Relaxed structures: amorphous Ge20In20Te60

A learned potential made each cell by melting and quenching, and DFT then relaxed it at 0 K.

A cell of the glass, with its volume free (Ge20In20Te60), relaxed in r2SCAN+rVV10:
100
Lattice="14.9657 0 0 0 14.9657 0 0 0 14.9657" pbc="T T T"
Ge 5.761 10.511 0.062
Ge 14.735 13.358 0.261
Ge 5.292 2.024 0.426
Te 7.756 12.22 0.552
Te 1.813 3.988 0.945
In 9.103 9.612 0.896
Te 3.369 11.027 0.886
Te 6.642 8.317 1.115
Te 7.865 2.386 1.331
Te 14.562 10.949 1.266
Te 10.471 14.232 1.251
Te 12.32 2.506 1.455
In 2.782 6.639 1.572
Te 1.373 14.903 1.57
In 14.063 4.662 1.753
Te 9.804 5.799 1.891
Te 5.154 5.373 2.446
Te 14.101 7.379 2.52
Ge 3.861 2.978 2.602
In 14.192 1.048 2.944
Te 10.503 10.217 3.155
In 11.426 7.626 3.265
In 4.253 12.017 3.395
Te 4.942 14.733 3.49
Te 2.339 8.256 3.877
In 14.568 11.868 3.893
In 8.486 1.582 4.035
Te 6.207 10.134 4.15
Te 12.73 14.019 4.247
Te 14.885 3.37 4.419
Te 10.69 3.169 4.803
Ge 2.604 3.223 4.892
Te 6.169 2.876 5.116
Te 7.585 6.461 5.106
In 4.775 7.234 5.057
Te 8.329 13.891 5.141
Te 2.037 12.383 5.173
Ge 0.924 6.39 5.36
Te 12.684 10.769 5.797
Ge 5.849 0.132 6.029
Te 11.702 6.622 6.006
Te 2.433 1.153 6.478
Te 3.155 5.238 6.576
Ge 7.988 4.144 6.723
Ge 6.274 10.523 6.721
In 11.917 1.844 6.942
In 9.177 7.716 7.003
Te 13.902 14.735 7.014
Ge 9.941 14.847 7.065
Ge 12.974 8.59 7.204
Te 14.081 4.111 7.475
Te 0.572 8.138 7.489
Te 8.742 10.369 7.515
In 2.785 10.988 7.525
Te 4.584 8.71 7.704
Te 5.209 12.625 7.802
Ge 0.946 2.349 8.331
In 13.214 12.077 8.309
Te 8.216 1.429 8.379
Te 6.624 5.21 8.986
Te 10.579 13.081 9.091
Te 10.502 2.644 9.401
Te 11.845 9.326 9.353
Te 0.89 11.837 9.409
Te 9.203 6.2 9.453
Te 14.437 0.732 9.764
Te 4.778 2.073 9.77
Te 3.216 14.716 9.927
Ge 2.512 3.354 10.009
Te 13.44 4.877 10.113
In 0.405 6.91 10.197
Te 3.086 5.875 10.409
In 11.171 0.237 10.873
Te 7.64 10.857 11.114
Te 3.504 10.482 11.343
In 5.41 13.179 11.438
In 8.638 8.155 11.486
Te 14.563 9.146 11.728
Te 8.45 0.218 12.102
Te 6.074 7.184 12.315
Te 1.43 2.826 12.376
Ge 5.666 9.798 12.638
In 2.56 0.218 12.718
Te 0.539 13.192 12.745
Te 11.803 12.084 12.854
Te 9.328 4.389 13.031
In 9.035 12.578 13.008
Te 12.491 1.298 13.149
Te 5.674 3.455 13.122
Ge 3.189 4.812 13.253
Ge 1.614 10.307 13.336
Te 10.621 8.488 13.595
Te 13.3 5.496 13.792
Te 1.797 7.528 14.032
Ge 14.04 8.085 14.318
Te 4.759 14.554 14.315
In 9.757 1.438 14.363
Ge 7.095 5.45 14.401
Ge 10.813 5.964 14.47
Ge 12.415 13.984 14.559

A cell of the glass, with its volume free (Ge20In20Te60), relaxed in r2SCAN+rVV10:
100
Lattice="14.969 0 0 0 14.969 0 0 0 14.969" pbc="T T T"
Ge 0.243 13.324 0.129
Te 6.209 0.969 0.594
In 13.733 6.699 0.625
Ge 10.175 5.709 0.652
Te 5.823 11.227 0.729
Te 12.663 12.993 0.662
In 4.424 13.743 0.689
Te 2.648 2.044 0.829
Ge 9.888 8.315 1.004
Te 8.15 4.161 1.183
Ge 13.925 10.434 1.381
Ge 0.287 2.988 1.655
Te 9.561 11.518 1.68
In 4.456 7.357 2.006
Te 12.191 4.849 2.182
Ge 0.921 14.005 2.439
Te 3.431 9.936 2.51
Te 9.934 1.66 2.654
Te 0.14 7.918 2.733
Te 7.134 7.63 2.84
Ge 7.368 10.637 3.202
In 7.474 0.577 3.267
In 3.648 2.833 3.301
Te 3.406 13.92 3.276
Te 14.491 0.986 3.393
Te 0.31 11.642 3.494
Te 2.943 5.546 3.654
Te 11.741 9.562 3.862
In 12.818 6.968 4.132
Te 11.19 13.787 4.378
Te 6.184 2.788 4.492
Te 6.693 13.219 4.667
Ge 6.261 7.28 5.327
Te 9.313 9.722 5.306
In 3.705 10.125 5.303
Te 12.19 2.748 5.446
In 13.274 12.15 5.396
Te 2.471 1.88 5.862
Te 8.593 5.878 5.878
In 9.148 12.527 5.902
Ge 4.17 5.805 6.067
Te 2.316 7.843 6.336
Ge 11.983 0.363 6.461
Te 6.297 9.704 6.456
Te 2.56 12.41 6.517
Te 14.523 14.522 6.651
Ge 5.062 1.33 6.778
Te 8.457 0.93 6.921
Te 13.108 6.503 6.941
Te 14.012 10.014 7.163
In 8.192 3.612 7.631
Te 1.791 3.991 7.582
In 12.856 3.775 7.94
In 10.39 6.679 7.938
Ge 0.899 11.523 8.369
Ge 10.555 0.573 8.547
Te 10.262 12.805 8.56
Te 5.631 3.219 8.735
In 3.184 8.316 8.939
Te 3.053 0.098 9.051
Te 5.821 7.347 9.134
Te 14.281 13.418 9.304
Te 10.378 4.214 9.43
Ge 1.874 2.364 9.714
Te 9.882 8.848 9.687
In 12.644 9.628 9.682
Te 5.774 11.716 9.735
Te 14.152 2.387 10.192
Te 2.016 6.124 10.32
Te 2.183 10.443 10.384
In 8.184 12.888 10.483
Te 13.397 7.002 10.623
In 4.772 5.227 10.849
Ge 6.576 9.25 10.988
In 4.553 0.579 11.435
Te 7.463 0.491 11.588
Te 13.802 11.267 11.624
Te 11.207 0.368 11.903
Te 3.044 2.947 12.036
Te 7.141 4.349 12.1
Ge 0.63 7.745 12.088
In 10.812 7.331 12.18
Ge 5.469 11.782 12.544
In 13.513 3.863 12.64
Te 4.382 9.348 12.587
Te 9.378 11.341 12.61
In 11.856 12.851 12.882
Te 3.348 13.452 13.012
Te 10.777 4.593 13.138
Te 0.552 0.153 13.202
Te 0.557 5.493 13.808
Te 8.212 8.021 13.794
Ge 8.047 14.769 14.136
Ge 6.969 5.678 14.316
Te 12.113 8.747 14.372
Te 13.708 1.794 14.627
Te 4.409 5.939 14.563
Te 1.07 10.934 14.607
Te 10.348 0.89 14.692
Ge 8.023 12.314 14.699

A cell of the glass, with its volume free (Ge20In20Te60), relaxed in r2SCAN+rVV10:
100
Lattice="15.0702 0 0 0 15.0702 0 0 0 15.0702" pbc="T T T"
Ge 14.772 13.197 0.049
In 5.684 3.969 0.056
Te 3.177 7.394 0.2
Te 2.985 3.241 0.373
Te 10.422 4.053 0.4
Te 2.759 10.279 0.364
Te 13.047 0.426 0.465
In 11.154 10.792 0.71
Te 14.608 4.412 0.895
Te 6.683 6.55 0.939
Ge 9.611 1.492 1.239
In 5.393 10.857 1.288
Te 5.832 13.684 1.351
Te 13.666 11.371 1.945
Te 6.994 2.324 1.979
Te 9.839 13.117 2.049
In 8.406 4.761 2.244
In 12.312 4.419 2.477
Ge 1.562 5.019 2.594
Te 9.359 9.024 2.642
Ge 12.452 13.822 2.711
Ge 3.666 7.607 2.787
Ge 14.661 1.894 2.954
Te 1.06 7.777 3.218
Te 5.255 9.434 3.738
Te 12.732 6.86 3.818
Te 4.402 5.373 3.949
Ge 6.453 14.032 3.889
Te 0.354 14.411 3.976
Te 12.284 2.273 4.276
In 9.591 11.3 4.383
Ge 10.325 7.458 4.488
Te 4.306 0.408 4.594
Te 1.183 3.3 4.689
Te 8.34 0.612 4.804
Te 8.9 5.321 4.943
Te 2.178 11.717 5.038
Te 6.942 11.882 5.334
Te 11.52 13.061 5.622
In 14.397 12.263 5.707
Ge 13.89 4.154 6.005
In 0.785 8.139 5.977
Ge 2.172 14.275 6.068
In 5.662 6.475 6.221
Te 13.483 9.61 6.193
In 6.19 1.393 6.515
Te 10.052 9.092 6.568
Ge 8.715 13.784 6.97
Te 2.819 9.836 7.079
Ge 7.652 8.195 7.173
Te 0.866 5.79 7.481
Te 11.639 5.696 7.635
Te 10.396 0.981 7.734
Te 6.178 3.938 7.696
Te 14.162 2.147 7.944
Ge 9.028 4.336 8.279
Te 14.889 13.213 8.426
Te 6.319 14.354 8.425
Te 3.061 1.578 8.485
Te 3.881 6.931 8.577
Te 6.613 10.147 8.625
In 11.993 13.632 8.6
In 13.852 6.683 9.162
In 1.017 10.662 9.289
Te 9.821 11.967 9.314
Te 8.377 6.822 9.401
In 12.301 3.609 9.499
Te 13.299 9.412 9.528
Ge 5.908 7.929 9.836
In 0.938 3.147 9.965
Ge 5.05 2.692 10.18
Ge 9.846 0.927 10.322
Te 3.346 12.18 10.445
In 8.169 13.898 10.577
In 2.851 14.906 10.658
Te 9.809 3.502 10.885
Te 12.315 0.339 11.047
Te 3.212 4.515 11.254
Te 14.04 4.913 11.365
Te 1.681 8.805 11.495
Ge 14.253 9.345 12.094
Te 0.762 1.153 12.17
Ge 7.769 10.266 12.194
Te 10.159 7.543 12.43
Te 5.604 8.452 12.362
Te 6.448 12.675 12.427
Te 4.839 0.786 12.495
Te 6.807 4.012 12.569
Te 14.291 11.97 12.621
In 2.072 11.655 12.934
Ge 2.92 2.503 12.97
Te 10.609 11.784 13.151
In 7.651 6.571 13.333
In 11.349 14.474 13.563
Te 8.851 0.692 13.831
Te 14.125 7.67 14.145
Ge 8.255 12.933 14.601
Te 11.489 7.874 14.913
Te 7.723 10.062 14.94
Te 2.478 13.575 15.048

A cell of the glass, with its volume free (Ge20In20Te60), relaxed in r2SCAN+rVV10:
100
Lattice="14.919 0 0 0 14.919 0 0 0 14.919" pbc="T T T"
Te 4.349 14.171 0.261
Te 11.662 1.571 0.356
Te 7.961 11.908 0.421
Te 11.52 7.683 0.642
Ge 11.711 10.277 0.648
Te 13.985 11.492 0.705
Ge 2.215 12.488 0.792
Te 4.119 10.515 1.334
Te 14.202 4.314 1.525
In 14.167 7.205 1.679
Te 6.301 7.027 1.924
Ge 9.981 11.391 2.037
In 6.531 13.682 2.158
Ge 5.49 4.262 2.279
Te 2.897 5.271 2.302
Te 10.886 13.797 2.331
In 11.666 3.356 2.532
Te 9.065 4.451 2.494
Te 7.852 1.257 2.606
In 3.592 8.102 2.81
In 9.914 7.048 3.108
Te 14.825 0.337 3.175
In 14.547 11.351 3.427
Te 1.833 13.24 3.533
Te 3.923 1.645 3.552
Te 8.702 9.67 3.558
Te 0.769 8.672 3.79
Te 12.359 6.384 4.473
Te 5.51 12.795 4.613
Ge 6.428 6.965 4.711
In 1.562 1.852 5.055
Te 0.683 4.608 5.08
Te 12.411 12.281 5.07
Te 11.808 2.316 5.216
Ge 5.439 0.435 5.313
Ge 7.861 1.057 5.305
Te 4.781 8.91 5.3
Te 12.357 9.063 5.283
Te 5.232 4.69 5.558
In 13.424 14.875 5.718
Te 8.68 6.965 6.117
Ge 9.669 9.534 6.143
Te 8.506 13.6 6.44
In 13.277 4.422 6.731
In 2.775 5.445 6.783
In 0.118 8.625 6.822
Te 8.365 2.828 7.184
Te 0.712 0.534 7.357
Te 4.543 0.598 7.748
Te 2.84 8.097 7.747
Te 0.268 11.334 8.053
In 5.621 3.301 8.226
Te 4.069 11.587 8.273
Te 13.41 6.852 8.381
Te 10.367 14.273 8.389
Te 7.758 10.526 8.452
In 6.388 13.241 8.467
Te 11.421 10.484 8.71
Te 13.447 2.884 9.115
Te 2.835 3.973 9.124
Te 5.622 7.099 9.312
Te 9.995 5.857 9.353
Ge 2.033 12.963 9.411
In 8.619 1.399 9.749
Ge 13.421 11.612 9.919
In 5.516 9.802 10.009
Te 13.551 14.234 10.188
Ge 0.075 5.452 10.259
Ge 9.463 11.684 10.279
Ge 11.716 4.277 10.542
Te 1.838 7.729 10.517
Ge 11.598 8.234 10.592
Te 6.678 3.484 10.871
Ge 3.824 5.84 11.001
Te 7.219 14.09 11.015
Ge 7.876 5.942 11.097
Te 3.283 0.8 11.254
Te 10.735 2.073 11.588
Te 13.613 10.029 12.031
Te 9.442 9.31 12.085
Te 1.906 11.912 12.074
In 0.737 14.497 12.079
Te 12.996 5.79 12.285
In 4.485 13.328 12.362
Te 5.884 10.822 12.596
Te 11.09 13.351 12.835
Te 1.578 4.189 12.88
Ge 11.297 10.784 13.19
Te 8.958 5.709 13.601
Ge 3.635 9.541 13.706
Te 5.156 7.276 13.824
In 3.058 1.912 13.912
Ge 13.989 3.302 13.87
In 9.566 3.082 14.04
Te 7.476 1.181 14.428
Te 5.401 3.436 14.497
In 2.661 6.151 14.548
Te 0.82 8.228 14.461
Te 0.523 0.719 14.623
Ge 9.58 14.182 14.908

A cell of the glass, with its volume free (Ge20In20Te60), relaxed in r2SCAN+rVV10:
100
Lattice="14.8504 0 0 0 14.8504 0 0 0 14.8504" pbc="T T T"
In 6.557 13.309 0.109
Ge 8.771 6.31 0.16
In 6.895 9.61 0.187
In 12.924 9.362 0.391
Te 2.797 3.512 0.579
Te 6.912 4.349 0.764
Te 10.078 14.828 0.758
Te 0.862 9.345 0.94
Te 4.736 11.318 0.924
Te 14.272 5.85 1.005
Ge 10.32 12.119 1.187
In 0.659 1.884 1.337
In 5.178 1.904 1.542
Te 4.113 7.393 1.519
Te 2.303 14.254 1.676
Te 10.956 3.507 1.897
Te 7.703 0.065 2.234
Te 7.928 7.963 2.196
In 1.975 5.722 2.284
Ge 12.08 1.146 2.625
Te 11.355 8.516 2.637
Ge 14.614 13.453 2.653
Ge 6.013 5.974 2.777
Ge 13.047 4.647 2.948
Ge 0.617 11.061 3.002
Te 14.501 2.654 3.909
Te 4.54 3.654 3.874
In 5.139 11.949 3.865
Te 4.291 14.686 3.851
Te 11.621 12.65 4.016
Te 7.809 11.022 4.123
Te 2.86 10.217 4.197
Ge 11.883 10.15 4.628
Ge 8.968 13.503 4.582
Te 8.679 4.965 4.845
Te 12.151 6.426 4.777
Te 1.251 6.168 4.939
Te 14.407 9.714 5.032
Te 0.737 14.189 5.088
Te 10.878 1.052 5.232
Te 5.299 7.669 5.365
Ge 6.58 3.517 5.47
Te 7.012 1.049 5.981
In 13.031 14.25 6.242
In 3.381 5.239 6.482
Ge 1.961 11.498 6.482
Te 2.859 2.238 6.731
In 10.206 3.415 6.673
Te 10.646 9.538 6.818
Te 12.765 4.565 7.043
Ge 7.462 6.855 7.023
Ge 8.128 10.644 7.022
Ge 4.647 0.218 7.096
Te 4.835 11.867 7.113
Ge 4.668 9.224 7.397
Te 8.774 13.301 7.497
Te 6.012 4.627 7.782
Te 2.121 9.025 8.059
Te 13.195 12.169 8.368
Te 13.695 1.41 8.537
Te 9.106 2.209 8.972
Te 1.814 5.574 8.982
Te 13.324 8.058 9.025
In 1.478 2.694 9.126
Te 1.972 13.596 9.068
Ge 12.045 5.852 9.277
Te 6.092 8.239 9.374
In 10.64 12.452 9.499
Te 5.587 0.599 9.641
Te 9.577 6.592 9.675
Ge 14.368 14.069 9.877
In 2.455 10.932 10.113
In 7.037 12.936 10.055
Te 8.755 10.539 10.185
In 4.259 6.216 10.293
In 11.289 2.195 10.816
In 8.277 4.344 10.769
Te 13.219 4.357 11.159
Te 5.585 4.094 11.595
Te 4.8 11.584 11.59
In 3.637 14.379 11.581
In 14.086 8.04 11.699
Te 11.095 14.27 11.71
Te 1.969 1.994 11.781
Te 0.118 10.733 11.781
Te 8.353 14.844 11.918
In 14.618 0.181 12.429
Te 3.319 7.901 12.414
Te 1.107 6.324 12.909
Te 9.705 3.4 13.032
Te 7.059 7.508 13.113
Te 11.646 7.833 13.164
Te 5.465 0.681 13.653
Ge 11.964 4.947 13.695
Ge 2.174 10.672 13.666
Te 1.654 13.38 13.714
Te 8.524 11.615 13.876
Ge 4.989 5.871 14.005
Te 13.288 1.644 14.412
Te 12.654 12.097 14.717

A cell of the glass, with its volume free (Ge20In20Te60), relaxed in r2SCAN+rVV10:
100
Lattice="15.0255 0 0 0 15.0255 0 0 0 15.0255" pbc="T T T"
Te 4.295 11.192 0.039
Ge 10.625 12.142 0.051
Te 11.486 9.746 0.254
Te 6.64 7.784 0.43
Te 0.181 12.661 0.53
In 3.872 1.176 0.825
Te 13.225 6.897 0.75
Te 2.34 7.896 1.035
Te 8.072 12.121 0.969
In 10.512 6.618 1.219
Te 13.127 2.492 1.287
Te 5.452 3.419 1.731
Te 9.519 3.982 1.922
Te 11.857 13.537 1.892
Te 1.303 5.51 2.011
Ge 10.276 0.605 2.301
In 1.988 12.68 2.617
Te 4.482 13.999 2.616
Te 1.539 2.15 2.737
Ge 4.951 9.526 2.82
Te 13.914 9.608 3.097
In 9.091 10.572 3.226
Ge 11.422 2.737 3.449
In 3.682 4.978 3.362
Te 7.979 14.784 3.472
Te 9.403 7.791 3.569
Te 0.354 14.848 3.768
In 6.248 2.05 4.131
Te 2.711 10.422 4.149
Te 5.281 7.22 4.169
In 12.14 7.91 4.432
Te 12.89 5.184 4.541
Te 6.62 10.955 4.566
Ge 4.261 0.415 4.9
Te 10.803 12.155 4.862
Te 7.976 4.043 5.075
Te 14.411 11.423 5.161
Ge 1.126 3.051 5.633
Ge 1.886 0.567 5.829
Te 1.088 7.051 5.902
Te 3.801 3.978 5.96
Ge 8.212 13.476 5.963
In 3.463 12.013 6.468
In 3.936 7.107 6.781
Te 5.422 14.07 6.833
Te 13.53 1.6 6.9
In 14.741 9.286 6.961
In 6.803 9.598 7.041
In 12.317 4.153 7.058
Te 9.637 0.663 7.208
Te 11.919 8.531 7.207
Ge 10.82 10.999 7.237
Ge 8.29 2.904 7.36
Te 7.046 6.8 7.375
Te 1.373 13.623 7.49
Ge 1.108 4.939 7.658
Te 4.192 9.814 8.068
Te 5.995 2.518 8.633
Te 8.589 11.065 8.562
Te 12.133 12.654 8.744
Te 10.033 4.257 8.767
Te 13.905 5.254 9.239
Te 0.582 10.528 9.294
Te 2.996 6.069 9.352
In 14.125 2.364 9.539
Te 1.996 1.993 9.901
In 9.923 1.348 10.12
Te 7.238 7.024 10.128
In 5.477 4.862 10.219
Te 7.789 14.258 10.412
In 12.981 10.607 10.602
Te 11.384 8.251 10.684
Ge 0.891 8.268 10.807
Te 4.075 12.941 10.981
Ge 6.016 1.121 11.319
Te 12.443 1.076 11.348
In 1.975 14.693 11.538
Te 3.495 8.856 11.616
Te 8.046 2.894 11.83
Te 14.531 13.386 11.817
Te 7.508 10.363 12.14
In 2.243 3.285 12.457
Te 10.861 12.672 12.521
Te 0.651 5.599 12.559
Ge 3.185 11.231 12.712
Ge 8.179 13.039 12.765
Te 11.32 4.679 12.907
In 10.042 9.064 12.939
Te 14.515 9.433 12.932
Te 4.757 4.524 13.03
Ge 0.795 11.641 13.269
In 3.041 6.825 13.601
Te 8.833 6.51 13.939
Te 5.922 0.101 14.068
Te 1.601 1.055 14.074
Ge 13.737 4.663 14.38
Ge 7.489 2.226 14.467
Te 9.752 0.739 14.609
Ge 6.696 10.205 14.607
Ge 10.989 3.048 14.937
